Relaxed structures from a DFT study of the hcp Ru(0001) / 7.2 N atoms per nm² / CsCl-type RuAl(110) junction

They can include metastable forms and reference structures, such as a clean host or a free molecule. Learned potentials proposed many of the starting structures, and made any amorphous part.

The stack (Al39N7Ru114), relaxed in r2SCAN under constraints:
160
Lattice="7.231 0 0 2.4955 13.528 0 0 0 33" pbc="T T F"
Ru 4.129 0.6 6.5
Ru 6.705 1.501 6.5
Ru 2.051 2.403 6.5
Ru 4.628 3.305 6.5
Ru 7.204 4.207 6.5
Ru 2.55 5.109 6.5
Ru 5.127 6.011 6.5
Ru 7.704 6.913 6.5
Ru 3.049 7.815 6.5
Ru 5.626 8.716 6.5
Ru 8.203 9.618 6.5
Ru 3.548 10.52 6.5
Ru 6.125 11.422 6.5
Ru 8.702 12.324 6.5
Ru 4.048 13.226 6.5
Ru 7.23 0.002 8.614
Ru 2.576 0.903 8.614
Ru 5.153 1.805 8.614
Ru 7.729 2.707 8.614
Ru 3.075 3.609 8.614
Ru 5.652 4.511 8.614
Ru 8.229 5.413 8.614
Ru 3.574 6.315 8.614
Ru 6.151 7.217 8.614
Ru 8.728 8.118 8.614
Ru 4.073 9.02 8.614
Ru 6.65 9.922 8.614
Ru 9.227 10.824 8.614
Ru 4.573 11.726 8.614
Ru 7.149 12.628 8.614
Ru 4.132 0.593 10.741
Ru 6.709 1.502 10.717
Ru 2.036 2.403 10.738
Ru 4.624 3.299 10.711
Ru 7.205 4.191 10.721
Ru 2.54 5.107 10.722
Ru 5.119 6.003 10.707
Ru 7.707 6.919 10.71
Ru 3.048 7.819 10.698
Ru 5.632 8.729 10.725
Ru 8.204 9.627 10.707
Ru 3.559 10.527 10.729
Ru 6.13 11.42 10.705
Ru 8.702 12.333 10.745
Ru 4.054 13.22 10.733
Ru 2.583 0.914 12.82
Ru 5.156 1.809 12.841
Ru 3.049 3.599 12.85
Ru 5.635 4.479 12.813
Ru 8.194 5.401 12.827
Ru 3.536 6.323 12.821
Ru 6.138 7.236 12.8
Ru 4.09 9.031 12.824
Ru 2.036 10.849 12.817
Ru 0.022 0.016 12.864
Ru 7.714 2.713 12.921
Ru 8.73 8.138 12.85
Ru 6.671 9.914 12.866
Ru 4.592 11.714 12.887
Ru 7.16 12.634 12.898
Ru 5.078 5.994 14.837
Ru 4.571 3.249 14.942
Ru 2.424 5.079 14.919
Ru 7.725 6.932 14.921
Ru 3.019 7.848 14.926
Ru 4.231 0.583 14.973
Ru 6.693 1.509 14.991
Ru 2.006 2.497 15.013
Ru 7.211 4.186 15.046
Ru 5.689 8.742 15.042
Ru 8.2 9.602 14.955
Ru 3.679 10.484 15.007
Ru 6.167 11.443 14.994
Ru 8.698 12.431 14.973
Ru 4.036 13.157 15.005
N 2.057 10.885 16.008
N 2.562 0.867 16.095
N 6.144 7.144 16.105
N 5.488 4.443 16.176
N 3.106 6.293 16.284
N 4.15 8.977 16.368
Ru 7.509 8.356 17.22
Al 5.686 0.246 17.344
Ru 0.911 1.086 17.296
Ru 5.892 2.808 17.301
Ru 3.63 4.525 17.318
Ru 1.379 6.065 17.309
Al 5.453 10.193 17.342
Ru 5.719 12.87 17.301
Al 1.116 3.614 17.408
Ru 7.917 11.173 17.369
Al 3.284 12.019 17.424
Al 3.465 2.012 17.486
Al 6.04 5.776 17.52
Al 3.666 7.56 17.575
N 8.574 9.517 18.325
Ru 7.057 4.559 19.445
Ru 2.086 7.979 19.432
Al 2.144 0.299 19.547
Ru 4.596 1.155 19.497
Al 7.014 2.009 19.541
Ru 2.217 2.834 19.497
Ru 4.587 6.282 19.486
Ru 6.975 9.622 19.511
Ru 4.649 11.261 19.471
Ru 9.44 12.989 19.456
Al 4.648 3.703 19.569
Al 2.237 5.35 19.612
Al 7.021 12.203 19.602
Al 6.979 7.049 19.657
Al 4.572 8.775 19.746
Al 2.292 10.549 19.674
Al 5.769 0.309 21.668
Ru 0.951 1.157 21.655
Al 3.373 2.001 21.665
Ru 5.796 2.846 21.665
Al 0.977 3.695 21.655
Ru 3.406 4.53 21.687
Al 5.818 5.38 21.655
Ru 8.233 6.23 21.676
Al 3.391 7.078 21.68
Ru 5.814 7.926 21.705
Al 8.214 8.771 21.715
Ru 3.378 9.615 21.714
Al 5.8 10.472 21.719
Ru 8.217 11.309 21.68
Al 3.416 12.158 21.662
Ru 5.832 13.008 21.683
Al 2.146 0.313 23.801
Ru 4.562 1.159 23.801
Al 6.978 2.004 23.801
Ru 2.162 2.85 23.801
Al 4.578 3.695 23.801
Ru 6.994 4.541 23.801
Al 2.178 5.386 23.801
Ru 4.594 6.232 23.801
Al 7.01 7.077 23.801
Ru 2.194 7.923 23.801
Al 4.61 8.768 23.801
Ru 7.026 9.614 23.801
Al 2.21 10.459 23.801
Ru 4.626 11.305 23.801
Al 7.042 12.15 23.801
Ru 9.457 12.996 23.801
Al 5.762 0.313 25.932
Ru 0.946 1.159 25.932
Al 3.362 2.004 25.932
Ru 5.778 2.85 25.932
Al 0.962 3.695 25.932
Ru 3.378 4.541 25.932
Al 5.794 5.386 25.932
Ru 8.209 6.232 25.932
Al 3.394 7.077 25.932
Ru 5.81 7.923 25.932
Al 8.225 8.768 25.932
Ru 3.41 9.614 25.932
Al 5.826 10.459 25.932
Ru 8.241 11.305 25.932
Al 3.426 12.15 25.932
Ru 5.842 12.996 25.932

The stack (Al39N7Ru114), relaxed in r2SCAN under constraints:
160
Lattice="7.231 0 0 2.4955 13.528 0 0 0 33" pbc="T T F"
Ru 4.129 0.6 6.5
Ru 6.705 1.501 6.5
Ru 2.051 2.403 6.5
Ru 4.628 3.305 6.5
Ru 7.204 4.207 6.5
Ru 2.55 5.109 6.5
Ru 5.127 6.011 6.5
Ru 7.704 6.913 6.5
Ru 3.049 7.815 6.5
Ru 5.626 8.716 6.5
Ru 8.203 9.618 6.5
Ru 3.548 10.52 6.5
Ru 6.125 11.422 6.5
Ru 8.702 12.324 6.5
Ru 4.048 13.226 6.5
Ru 7.23 0.002 8.614
Ru 2.576 0.903 8.614
Ru 5.153 1.805 8.614
Ru 7.729 2.707 8.614
Ru 3.075 3.609 8.614
Ru 5.652 4.511 8.614
Ru 8.229 5.413 8.614
Ru 3.574 6.315 8.614
Ru 6.151 7.217 8.614
Ru 8.728 8.118 8.614
Ru 4.073 9.02 8.614
Ru 6.65 9.922 8.614
Ru 9.227 10.824 8.614
Ru 4.573 11.726 8.614
Ru 7.149 12.628 8.614
Ru 4.128 0.591 10.743
Ru 6.703 1.499 10.722
Ru 2.043 2.404 10.725
Ru 4.621 3.308 10.715
Ru 7.202 4.201 10.708
Ru 2.552 5.118 10.714
Ru 5.119 6.006 10.711
Ru 7.708 6.919 10.724
Ru 3.053 7.817 10.706
Ru 5.629 8.726 10.734
Ru 8.205 9.627 10.707
Ru 3.557 10.525 10.729
Ru 6.128 11.42 10.702
Ru 8.697 12.332 10.746
Ru 4.054 13.218 10.721
Ru 2.566 0.918 12.826
Ru 5.156 1.8 12.846
Ru 7.721 2.723 12.849
Ru 3.055 3.609 12.841
Ru 5.652 4.504 12.829
Ru 8.205 5.406 12.823
Ru 6.127 7.227 12.806
Ru 4.085 9.024 12.832
Ru 2.033 10.838 12.821
Ru 0.017 0.006 12.865
Ru 3.557 6.334 12.871
Ru 1.508 8.141 12.852
Ru 6.672 9.912 12.864
Ru 4.584 11.709 12.882
Ru 7.15 12.627 12.885
Ru 4.55 3.285 14.937
Ru 2.527 5.183 14.943
Ru 5.037 5.995 14.941
Ru 7.769 6.916 14.902
Ru 4.198 0.572 14.959
Ru 6.634 1.443 14.966
Ru 2.072 2.496 14.967
Ru 7.236 4.282 14.981
Ru 3.003 7.771 15.001
Ru 5.685 8.727 15.027
Ru 8.19 9.609 14.956
Ru 3.678 10.474 15.011
Ru 6.154 11.428 14.988
Ru 8.677 12.407 14.965
Ru 4.042 13.13 15.002
N 2.059 10.876 16.016
N 2.577 0.833 16.116
N 6.2 7.15 16.099
N 7.585 2.65 16.165
N 5.452 4.455 16.22
N 4.125 8.905 16.332
Ru 1.455 6.128 17.18
Ru 7.459 8.388 17.21
Ru 3.653 4.504 17.258
Al 5.411 10.149 17.326
Ru 5.691 12.862 17.311
Al 5.66 0.209 17.374
Ru 0.906 1.066 17.372
Ru 5.892 2.777 17.38
Ru 7.896 11.16 17.364
Al 3.262 11.978 17.419
Al 3.467 2.011 17.501
Al 1.192 3.753 17.54
Al 6.077 5.791 17.526
Al 3.625 7.353 17.464
N 8.572 9.512 18.328
Ru 2.087 7.959 19.406
Ru 4.592 1.15 19.51
Ru 2.221 2.825 19.523
Ru 7.05 4.568 19.463
Ru 4.587 6.263 19.466
Ru 6.966 9.619 19.514
Ru 4.648 11.237 19.462
Ru 9.443 12.976 19.463
Al 2.15 0.281 19.581
Al 7.016 2.006 19.596
Al 4.643 3.7 19.59
Al 2.233 5.362 19.593
Al 7.021 12.194 19.612
Al 6.976 7.061 19.667
Al 4.551 8.742 19.691
Al 2.288 10.533 19.675
Al 5.772 0.301 21.674
Ru 0.956 1.15 21.674
Al 3.383 1.993 21.682
Ru 5.799 2.847 21.68
Al 0.979 3.694 21.665
Ru 3.402 4.528 21.687
Al 5.81 5.384 21.664
Ru 8.231 6.227 21.675
Al 3.39 7.07 21.671
Ru 5.807 7.927 21.698
Al 8.218 8.762 21.707
Ru 3.384 9.6 21.705
Al 5.797 10.464 21.72
Ru 8.22 11.297 21.682
Al 3.417 12.145 21.664
Ru 5.834 12.996 21.691
Al 2.147 0.306 23.804
Ru 4.563 1.152 23.804
Al 6.979 1.997 23.804
Ru 2.163 2.843 23.804
Al 4.579 3.688 23.804
Ru 6.995 4.534 23.804
Al 2.179 5.379 23.804
Ru 4.595 6.225 23.804
Al 7.011 7.07 23.804
Ru 2.195 7.916 23.804
Al 4.611 8.761 23.804
Ru 7.027 9.607 23.804
Al 2.211 10.452 23.804
Ru 4.627 11.298 23.804
Al 7.043 12.143 23.804
Ru 9.458 12.989 23.804
Al 5.763 0.306 25.935
Ru 0.948 1.152 25.935
Al 3.363 1.997 25.935
Ru 5.779 2.843 25.935
Al 0.964 3.688 25.935
Ru 3.379 4.534 25.935
Al 5.795 5.379 25.935
Ru 8.211 6.225 25.935
Al 3.395 7.07 25.935
Ru 5.811 7.916 25.935
Al 8.226 8.761 25.935
Ru 3.411 9.607 25.935
Al 5.827 10.452 25.935
Ru 8.242 11.298 25.935
Al 3.427 12.143 25.935
Ru 5.843 12.989 25.935

The stack (Al39N7Ru114), relaxed in r2SCAN under constraints:
160
Lattice="7.231 0 0 2.4955 13.528 0 0 0 33" pbc="T T F"
Ru 4.129 0.6 6.5
Ru 6.705 1.501 6.5
Ru 2.051 2.403 6.5
Ru 4.628 3.305 6.5
Ru 7.204 4.207 6.5
Ru 2.55 5.109 6.5
Ru 5.127 6.011 6.5
Ru 7.704 6.913 6.5
Ru 3.049 7.815 6.5
Ru 5.626 8.716 6.5
Ru 8.203 9.618 6.5
Ru 3.548 10.52 6.5
Ru 6.125 11.422 6.5
Ru 8.702 12.324 6.5
Ru 4.048 13.226 6.5
Ru 7.23 0.002 8.614
Ru 2.576 0.903 8.614
Ru 5.153 1.805 8.614
Ru 7.729 2.707 8.614
Ru 3.075 3.609 8.614
Ru 5.652 4.511 8.614
Ru 8.229 5.413 8.614
Ru 3.574 6.315 8.614
Ru 6.151 7.217 8.614
Ru 8.728 8.118 8.614
Ru 4.073 9.02 8.614
Ru 6.65 9.922 8.614
Ru 9.227 10.824 8.614
Ru 4.573 11.726 8.614
Ru 7.149 12.628 8.614
Ru 4.13 0.593 10.744
Ru 6.708 1.503 10.719
Ru 2.035 2.399 10.738
Ru 4.622 3.301 10.711
Ru 7.199 4.191 10.736
Ru 2.541 5.111 10.719
Ru 5.125 6.004 10.704
Ru 7.701 6.917 10.712
Ru 3.048 7.812 10.695
Ru 5.624 8.732 10.712
Ru 8.203 9.634 10.715
Ru 3.557 10.528 10.723
Ru 6.13 11.426 10.702
Ru 8.699 12.336 10.743
Ru 4.05 13.221 10.735
Ru 2.582 0.908 12.832
Ru 5.15 1.804 12.848
Ru 3.034 3.604 12.848
Ru 5.635 4.502 12.824
Ru 8.203 5.394 12.831
Ru 3.558 6.316 12.827
Ru 6.129 7.246 12.805
Ru 1.523 8.143 12.822
Ru 4.066 9.018 12.806
Ru 6.67 9.927 12.84
Ru 2.039 10.853 12.814
Ru 0.011 0.008 12.867
Ru 7.723 2.697 12.927
Ru 4.589 11.709 12.884
Ru 7.159 12.632 12.904
Ru 4.528 3.217 14.936
Ru 2.454 5.084 14.921
Ru 5.172 6.044 14.916
Ru 7.671 6.949 14.904
Ru 3.038 7.828 14.933
Ru 8.189 9.602 14.916
Ru 4.235 0.57 15
Ru 6.693 1.492 14.988
Ru 7.245 4.171 15.03
Ru 5.712 8.728 14.961
Ru 3.68 10.465 15.007
Ru 6.161 11.44 14.985
Ru 8.698 12.413 14.991
Ru 4.028 13.134 14.997
Ru 2.013 2.494 15.05
N 2.058 10.858 16.026
N 2.545 0.822 16.115
N 5.562 4.354 16.078
N 3.529 6.207 16.096
N 4.171 8.898 16.333
N 6.549 6.805 16.559
Ru 7.436 8.456 17.068
Ru 1.142 5.974 17.219
Ru 0.856 1.003 17.298
Ru 5.822 2.742 17.302
Ru 3.397 4.439 17.341
Al 5.406 10.098 17.335
Ru 5.678 12.792 17.297
Al 5.638 0.182 17.37
Ru 7.881 11.095 17.388
Al 3.24 11.938 17.431
Al 3.401 1.95 17.524
Al 1.026 3.518 17.464
Al 3.535 7.433 17.551
Al 5.823 5.449 17.651
N 8.537 9.399 18.34
Ru 4.526 1.06 19.511
Ru 2.13 2.734 19.54
Ru 6.974 4.441 19.515
Ru 4.483 6.18 19.532
Ru 2.039 7.87 19.477
Ru 6.92 9.514 19.511
Ru 4.59 11.166 19.471
Ru 9.381 12.888 19.467
Al 2.079 0.203 19.558
Al 6.936 1.897 19.555
Al 4.547 3.604 19.577
Al 2.132 5.275 19.564
Al 6.959 12.102 19.611
Al 6.901 6.951 19.658
Al 4.51 8.677 19.732
Al 2.233 10.443 19.679
Al 5.701 0.212 21.68
Ru 0.88 1.055 21.674
Al 3.305 1.904 21.684
Ru 5.721 2.749 21.679
Al 0.902 3.595 21.689
Ru 3.318 4.436 21.693
Al 5.734 5.285 21.683
Ru 8.157 6.133 21.688
Al 3.313 6.988 21.704
Ru 5.743 7.831 21.716
Al 8.146 8.677 21.725
Ru 3.319 9.522 21.722
Al 5.738 10.375 21.721
Ru 8.155 11.213 21.69
Al 3.352 12.059 21.673
Ru 5.765 12.911 21.693
Al 2.075 0.216 23.814
Ru 4.491 1.062 23.814
Al 6.906 1.907 23.814
Ru 2.091 2.753 23.814
Al 4.507 3.598 23.814
Ru 6.922 4.444 23.814
Al 2.107 5.289 23.814
Ru 4.523 6.135 23.814
Al 6.938 6.98 23.814
Ru 2.123 7.826 23.814
Al 4.539 8.671 23.814
Ru 6.954 9.517 23.814
Al 2.139 10.362 23.814
Ru 4.555 11.208 23.814
Al 6.97 12.053 23.814
Ru 9.386 12.899 23.814
Al 5.691 0.216 25.946
Ru 0.875 1.062 25.946
Al 3.291 1.907 25.946
Ru 5.707 2.753 25.946
Al 0.891 3.598 25.946
Ru 3.307 4.444 25.946
Al 5.722 5.289 25.946
Ru 8.138 6.135 25.946
Al 3.323 6.98 25.946
Ru 5.738 7.826 25.946
Al 8.154 8.671 25.946
Ru 3.339 9.517 25.946
Al 5.754 10.362 25.946
Ru 8.17 11.208 25.946
Al 3.355 12.053 25.946
Ru 5.77 12.899 25.946

The stack (Al39N7Ru114), relaxed in r2SCAN under constraints:
160
Lattice="7.231 0 0 2.4955 13.528 0 0 0 33" pbc="T T F"
Ru 4.129 0.6 6.5
Ru 6.705 1.501 6.5
Ru 2.051 2.403 6.5
Ru 4.628 3.305 6.5
Ru 7.204 4.207 6.5
Ru 2.55 5.109 6.5
Ru 5.127 6.011 6.5
Ru 7.704 6.913 6.5
Ru 3.049 7.815 6.5
Ru 5.626 8.716 6.5
Ru 8.203 9.618 6.5
Ru 3.548 10.52 6.5
Ru 6.125 11.422 6.5
Ru 8.702 12.324 6.5
Ru 4.048 13.226 6.5
Ru 7.23 0.002 8.614
Ru 2.576 0.903 8.614
Ru 5.153 1.805 8.614
Ru 7.729 2.707 8.614
Ru 3.075 3.609 8.614
Ru 5.652 4.511 8.614
Ru 8.229 5.413 8.614
Ru 3.574 6.315 8.614
Ru 6.151 7.217 8.614
Ru 8.728 8.118 8.614
Ru 4.073 9.02 8.614
Ru 6.65 9.922 8.614
Ru 9.227 10.824 8.614
Ru 4.573 11.726 8.614
Ru 7.149 12.628 8.614
Ru 4.122 0.606 10.741
Ru 6.702 1.507 10.741
Ru 2.054 2.392 10.741
Ru 4.62 3.316 10.735
Ru 7.192 4.2 10.73
Ru 2.548 5.109 10.726
Ru 5.119 5.995 10.715
Ru 7.697 6.902 10.74
Ru 3.048 7.805 10.695
Ru 5.631 8.72 10.714
Ru 8.205 9.623 10.698
Ru 3.558 10.533 10.714
Ru 6.13 11.43 10.7
Ru 8.705 12.334 10.72
Ru 4.062 13.234 10.7
Ru 7.726 2.713 12.847
Ru 8.205 5.386 12.846
Ru 6.112 7.215 12.814
Ru 1.5 8.125 12.818
Ru 4.072 9.019 12.769
Ru 6.684 9.93 12.841
Ru 2.014 10.839 12.788
Ru 7.174 12.643 12.834
Ru 2.529 13.515 12.834
Ru 2.595 0.911 12.936
Ru 5.117 1.819 12.864
Ru 3.05 3.61 12.868
Ru 5.639 4.497 12.922
Ru 3.558 6.309 12.879
Ru 4.616 11.722 12.852
Ru 6.641 1.389 14.906
Ru 7.674 6.907 14.9
Ru 3.049 7.843 14.903
Ru 5.732 8.74 14.893
Ru 3.625 10.534 14.914
Ru 8.82 12.332 14.914
Ru 4.575 3.36 14.983
Ru 7.17 4.225 15.037
Ru 2.528 5.169 14.958
Ru 5.098 5.973 15.03
Ru 8.205 9.574 14.951
Ru 6.125 11.379 14.976
Ru 4.113 13.215 14.976
Ru 4.139 0.663 15.072
Ru 2.123 2.371 15.072
N 7.595 2.526 16.084
N 4.163 9.01 16.079
N 2.072 10.816 16.124
N 7.168 12.528 16.175
N 6.418 6.687 16.498
Al 3.252 6.666 17.059
Ru 7.311 8.344 17.071
Ru 5.713 2.563 17.238
Ru 3.374 4.187 17.222
Ru 8.176 5.812 17.194
Ru 0.814 0.855 17.271
Ru 5.551 12.657 17.338
Al 3.263 1.696 17.441
Al 5.267 9.832 17.424
Al 3.181 11.801 17.449
Al 5.633 0.111 17.523
Al 5.69 5.099 17.458
Ru 7.765 10.933 17.476
Al 0.974 3.461 17.626
N 8.481 9.215 18.344
N 3.805 7.584 18.483
Ru 4.424 0.91 19.529
Al 4.448 3.408 19.527
Ru 6.826 4.299 19.512
Al 2.023 5.091 19.526
Ru 2.012 7.656 19.503
Ru 4.525 11.053 19.499
Ru 9.314 12.725 19.493
Al 1.993 0.061 19.578
Al 6.852 1.747 19.572
Ru 2.051 2.565 19.564
Ru 4.4 5.948 19.555
Al 6.838 6.784 19.6
Ru 6.911 9.353 19.562
Al 2.183 10.27 19.692
Al 6.898 11.951 19.676
Al 4.532 8.606 19.768
Al 5.635 0.068 21.694
Ru 0.815 0.911 21.694
Al 3.24 1.766 21.716
Ru 5.649 2.6 21.686
Al 0.824 3.451 21.693
Ru 3.246 4.303 21.677
Al 5.68 5.135 21.723
Ru 8.109 5.99 21.666
Al 3.275 6.847 21.74
Ru 5.701 7.672 21.714
Al 8.107 8.526 21.742
Ru 3.275 9.375 21.733
Al 5.691 10.235 21.746
Ru 8.113 11.062 21.719
Al 3.299 11.913 21.699
Ru 5.705 12.77 21.721
Al 2.018 0.067 23.83
Ru 4.433 0.912 23.83
Al 6.849 1.758 23.83
Ru 2.034 2.603 23.83
Al 4.449 3.449 23.83
Ru 6.865 4.294 23.83
Al 2.05 5.14 23.83
Ru 4.465 5.985 23.83
Al 6.881 6.831 23.83
Ru 2.066 7.676 23.83
Al 4.481 8.522 23.83
Ru 6.897 9.367 23.83
Al 2.082 10.213 23.83
Ru 4.497 11.058 23.83
Al 6.913 11.904 23.83
Ru 9.329 12.749 23.83
Al 5.633 0.067 25.961
Ru 0.818 0.912 25.961
Al 3.234 1.758 25.961
Ru 5.649 2.603 25.961
Al 0.834 3.449 25.961
Ru 3.25 4.294 25.961
Al 5.665 5.14 25.961
Ru 8.081 5.985 25.961
Al 3.266 6.831 25.961
Ru 5.681 7.676 25.961
Al 8.097 8.522 25.961
Ru 3.281 9.367 25.961
Al 5.697 10.213 25.961
Ru 8.113 11.058 25.961
Al 3.297 11.904 25.961
Ru 5.713 12.749 25.961

The stack (Al39N7Ru113), relaxed in r2SCAN under constraints:
159
Lattice="7.231 0 0 2.4955 13.528 0 0 0 33" pbc="T T F"
Ru 4.129 0.6 6.5
Ru 6.705 1.501 6.5
Ru 2.051 2.403 6.5
Ru 4.628 3.305 6.5
Ru 7.204 4.207 6.5
Ru 2.55 5.109 6.5
Ru 5.127 6.011 6.5
Ru 7.704 6.913 6.5
Ru 3.049 7.815 6.5
Ru 5.626 8.716 6.5
Ru 8.203 9.618 6.5
Ru 3.548 10.52 6.5
Ru 6.125 11.422 6.5
Ru 8.702 12.324 6.5
Ru 4.048 13.226 6.5
Ru 7.23 0.002 8.614
Ru 2.576 0.903 8.614
Ru 5.153 1.805 8.614
Ru 7.729 2.707 8.614
Ru 3.075 3.609 8.614
Ru 5.652 4.511 8.614
Ru 8.229 5.413 8.614
Ru 3.574 6.315 8.614
Ru 6.151 7.217 8.614
Ru 8.728 8.118 8.614
Ru 4.073 9.02 8.614
Ru 6.65 9.922 8.614
Ru 9.227 10.824 8.614
Ru 4.573 11.726 8.614
Ru 7.149 12.628 8.614
Ru 4.124 0.604 10.727
Ru 6.717 1.513 10.707
Ru 2.052 2.402 10.735
Ru 4.629 3.305 10.727
Ru 7.195 4.195 10.729
Ru 2.539 5.118 10.728
Ru 5.117 6.002 10.727
Ru 7.701 6.92 10.713
Ru 3.045 7.808 10.718
Ru 5.633 8.722 10.721
Ru 8.2 9.621 10.692
Ru 3.566 10.519 10.711
Ru 6.126 11.423 10.725
Ru 8.71 12.32 10.728
Ru 4.065 13.22 10.73
Ru 0.018 0.01 12.796
Ru 3.076 3.632 12.827
Ru 5.63 4.541 12.818
Ru 8.181 5.411 12.826
Ru 3.582 6.323 12.827
Ru 6.092 7.197 12.803
Ru 8.719 8.119 12.828
Ru 4.074 9.013 12.806
Ru 2.05 10.835 12.819
Ru 7.169 12.635 12.814
Ru 2.592 0.913 12.895
Ru 5.162 1.807 12.858
Ru 7.723 2.739 12.891
Ru 6.655 9.929 12.871
Ru 4.598 11.697 12.907
Ru 6.695 1.624 14.937
Ru 4.555 3.237 14.936
Ru 2.415 5.063 14.916
Ru 7.677 6.913 14.894
Ru 2.983 7.869 14.946
Ru 8.237 9.636 14.861
Ru 8.807 12.239 14.902
Ru 4.106 0.677 14.991
Ru 2.072 2.459 14.982
Ru 7.212 4.226 15.044
Ru 5.628 8.697 14.999
Ru 3.562 10.481 15.04
Ru 6.15 11.376 15.032
Ru 4.172 13.215 14.971
N 0.057 0.08 15.963
N 5.493 4.406 16.145
N 7.241 12.606 16.108
N 3.161 6.269 16.219
N 6.215 7.237 16.185
N 4.101 8.98 16.333
Ru 7.516 8.542 16.984
Ru 1.048 1.139 17.339
Al 3.461 1.96 17.336
Ru 5.932 2.854 17.3
Ru 3.723 4.571 17.268
Ru 1.449 6.13 17.274
Al 5.455 10.142 17.338
Al 1.197 3.646 17.357
Al 6.092 5.773 17.374
Ru 8.078 11.123 17.353
Al 3.345 11.963 17.39
Ru 5.748 12.87 17.366
Al 5.801 0.306 17.458
Al 3.762 7.503 17.535
N 8.705 9.415 18.263
Ru 7.151 4.587 19.386
Ru 4.66 1.174 19.46
Al 7.116 2.023 19.528
Ru 2.326 2.873 19.456
Al 4.743 3.717 19.533
Ru 4.708 6.282 19.462
Ru 2.247 7.982 19.457
Ru 7.096 9.595 19.466
Ru 4.744 11.268 19.469
Ru 9.543 12.972 19.453
Al 2.224 0.335 19.556
Al 2.339 5.385 19.562
Al 7.108 7.055 19.578
Al 2.381 10.521 19.625
Al 7.127 12.183 19.575
Al 4.691 8.777 19.716
Al 5.868 0.324 21.628
Ru 1.05 1.172 21.638
Al 3.471 2.017 21.64
Ru 5.896 2.861 21.634
Al 1.078 3.711 21.611
Al 5.933 5.389 21.622
Ru 8.344 6.242 21.646
Al 3.528 12.166 21.646
Ru 3.51 4.548 21.657
Al 3.512 7.092 21.658
Ru 5.935 7.926 21.671
Al 8.325 8.782 21.681
Ru 3.493 9.629 21.692
Al 5.919 10.472 21.681
Ru 8.331 11.314 21.655
Ru 5.944 13.014 21.659
Al 2.256 0.323 23.772
Ru 4.671 1.169 23.772
Al 7.087 2.014 23.772
Ru 2.272 2.86 23.772
Al 4.687 3.705 23.772
Ru 7.103 4.551 23.772
Al 2.288 5.396 23.772
Ru 4.703 6.242 23.772
Al 7.119 7.087 23.772
Ru 2.304 7.933 23.772
Al 4.719 8.778 23.772
Ru 7.135 9.624 23.772
Al 2.32 10.469 23.772
Ru 4.735 11.315 23.772
Al 7.151 12.16 23.772
Ru 9.567 13.006 23.772
Al 5.871 0.323 25.903
Ru 1.056 1.169 25.903
Al 3.472 2.014 25.903
Ru 5.887 2.86 25.903
Al 1.072 3.705 25.903
Ru 3.488 4.551 25.903
Al 5.903 5.396 25.903
Ru 8.319 6.242 25.903
Al 3.503 7.087 25.903
Ru 5.919 7.933 25.903
Al 8.335 8.778 25.903
Ru 3.519 9.624 25.903
Al 5.935 10.469 25.903
Ru 8.351 11.315 25.903
Al 3.535 12.16 25.903
Ru 5.951 13.006 25.903
